Relaxed point defects in Al2BiP (I-42d)

Each is one defect in a periodic cell, named by the atoms that it adds and removes. Nearby atoms may have rearranged, and its site needn't be the most stable one. Unless it was free, the lattice is the bulk crystal's, which may come from another functional.

One interstitial Mg atom (Al24Bi12MgP12, charge +2), loosely relaxed in r2SCAN+rVV10:
49
Lattice="2.9507 -8.8521 -5.8252 2.9507 8.8521 -5.8252 8.8521 -2.9507 5.8252" pbc="T T T"
Bi 5.98 -2.849 -8.593
Al 4.561 1.096 -7.407
Al 4.379 -4.698 -7.188
Al 7.533 -1.086 -7.158
Bi 3.032 2.874 -5.986
P 5.893 -5.905 -5.831
Bi 8.875 -2.981 -5.777
P 5.915 -0.001 -5.812
P 5.869 5.904 -5.837
Al 4.708 -7.363 -4.369
Al 7.033 -4.41 -4.365
Al 13.003 -4.353 -4.381
Al 4.7 -1.463 -4.367
Al 10.628 -1.443 -4.381
Al 7.073 1.518 -4.373
Al 4.697 4.441 -4.377
Bi 8.812 -0.011 -2.956
P 5.912 -8.831 -2.932
Bi 2.961 -5.863 -2.946
Bi 8.786 -5.848 -2.884
P 5.863 -2.938 -2.919
P 11.792 -2.935 -2.927
Bi 2.937 0.015 -2.93
P 5.872 2.965 -2.92
Al 10.299 1.757 -1.58
Al 7.36 -7.648 -1.451
Al 10.331 -4.131 -1.472
Al 1.469 -1.76 -1.481
Al 7.362 -1.768 -1.486
Al 4.397 1.779 -1.478
Al 7.361 4.175 -1.505
Al 10.301 -10.055 -1.445
Al 4.415 -4.128 -1.444
Bi 5.825 -0.042 -0.072
P 8.848 -8.838 -0.023
Bi 5.885 -5.891 -0.008
Bi 11.767 -5.869 0.021
P 8.829 -2.962 -0.05
Bi 0.023 0.014 -0.029
P 8.836 2.935 0.005
Al 10.012 -7.371 1.447
Al 7.656 -4.422 1.421
Al 10.03 -1.536 1.404
Al 7.433 1.476 1.434
Mg 10.333 1.483 1.447
Al 4.107 -1.489 1.453
P 8.843 -5.877 2.881
Bi 5.911 -2.94 2.879
P 8.824 0.015 2.861

One interstitial Mg atom (Al24Bi12MgP12), relaxed in r2SCAN+rVV10:
49
Lattice="2.9507 -8.8521 -5.8252 2.9507 8.8521 -5.8252 8.8521 -2.9507 5.8252" pbc="T T T"
Bi 5.901 -0.01 -11.618
Bi 5.892 -2.983 -8.783
P 8.834 0.005 -8.74
Al 7.3 -1.159 -7.325
Al 4.416 1.193 -7.304
Al 4.497 -4.738 -7.242
Bi 8.824 -2.888 -5.871
P 5.872 0.013 -5.855
P 5.989 -5.909 -5.81
Bi 2.977 -2.986 -5.84
P 5.883 5.902 -5.823
Mg 8.87 -5.894 -5.623
Al 4.734 -7.353 -4.363
Al 12.958 -4.454 -4.372
Al 4.728 -1.473 -4.399
Al 10.624 -1.468 -4.374
Al 7.044 1.502 -4.399
Al 4.725 4.385 -4.4
Al 7.03 -4.342 -4.233
P 11.806 -2.94 -2.955
Bi 2.904 -0.084 -2.972
Bi 8.839 0.013 -2.967
Bi 2.953 -5.885 -2.93
P 5.852 -2.873 -2.858
P 5.898 2.955 -2.925
P 11.773 2.951 -2.905
Bi 8.876 -5.888 -2.755
Al 4.351 1.688 -1.591
Al 7.467 4.226 -1.595
Al 7.44 -1.761 -1.466
Al 10.281 1.762 -1.458
Al 10.342 -10.053 -1.405
Al 7.329 -7.699 -1.409
Al 4.397 -4.13 -1.44
Al 10.424 -4.071 -1.406
Al 1.439 -1.778 -1.43
P 8.856 -8.85 -0.002
Bi 5.891 -5.881 0.001
P 8.87 -2.954 -0.017
Bi 5.926 -0.036 -0.022
Bi 11.781 -0.003 -0.043
P 8.788 2.929 -0.015
Al 7.699 -4.436 1.435
Al 10.05 -1.488 1.442
Al 4.088 -1.45 1.446
Al 10.02 -7.357 1.467
Al 7.753 1.395 1.601
Bi 5.957 -2.866 2.829
P 8.932 -0.08 2.98

One interstitial Mg atom (Al24Bi12MgP12, charge +1, atomic moments summing to 0.2 μB), relaxed in r2SCAN+rVV10:
49
Lattice="2.9507 -8.8521 -5.8252 2.9507 8.8521 -5.8252 8.8521 -2.9507 5.8252" pbc="T T T"
Bi 5.905 -0.009 -11.625
Bi 5.886 -2.969 -8.769
P 8.83 0 -8.733
Al 7.308 -1.17 -7.318
Al 4.426 1.203 -7.298
Al 4.491 -4.723 -7.246
Bi 8.843 -2.895 -5.856
P 5.989 -5.916 -5.812
Bi 2.965 -2.984 -5.829
P 5.881 0.013 -5.843
P 5.886 5.897 -5.819
Mg 8.867 -5.895 -5.666
Al 4.728 -7.36 -4.361
Al 12.964 -4.438 -4.372
Al 4.726 -1.479 -4.405
Al 10.631 -1.463 -4.363
Al 7.064 1.49 -4.385
Al 4.713 4.406 -4.38
Al 7.036 -4.343 -4.254
Bi 2.885 -0.105 -2.985
Bi 2.957 -5.885 -2.924
P 5.86 -2.884 -2.862
P 11.812 -2.937 -2.938
Bi 8.842 0.007 -2.95
P 11.767 2.945 -2.901
P 5.899 2.954 -2.909
Bi 8.864 -5.895 -2.771
Al 4.327 1.658 -1.614
Al 7.487 4.258 -1.618
Al 7.432 -1.759 -1.466
Al 10.282 1.756 -1.454
Al 10.351 -10.041 -1.406
Al 7.325 -7.703 -1.409
Al 4.403 -4.134 -1.441
Al 10.412 -4.089 -1.422
Al 1.433 -1.791 -1.426
P 8.855 -8.849 0.001
Bi 5.891 -5.885 0.004
P 8.871 -2.958 -0.019
Bi 5.912 -0.031 -0.012
Bi 11.792 0.005 -0.026
P 8.781 2.945 -0.009
Al 7.697 -4.442 1.429
Al 4.084 -1.452 1.447
Al 10.051 -1.481 1.432
Al 10.021 -7.366 1.475
Al 7.743 1.4 1.584
Bi 5.978 -2.847 2.813
P 8.929 -0.064 2.973
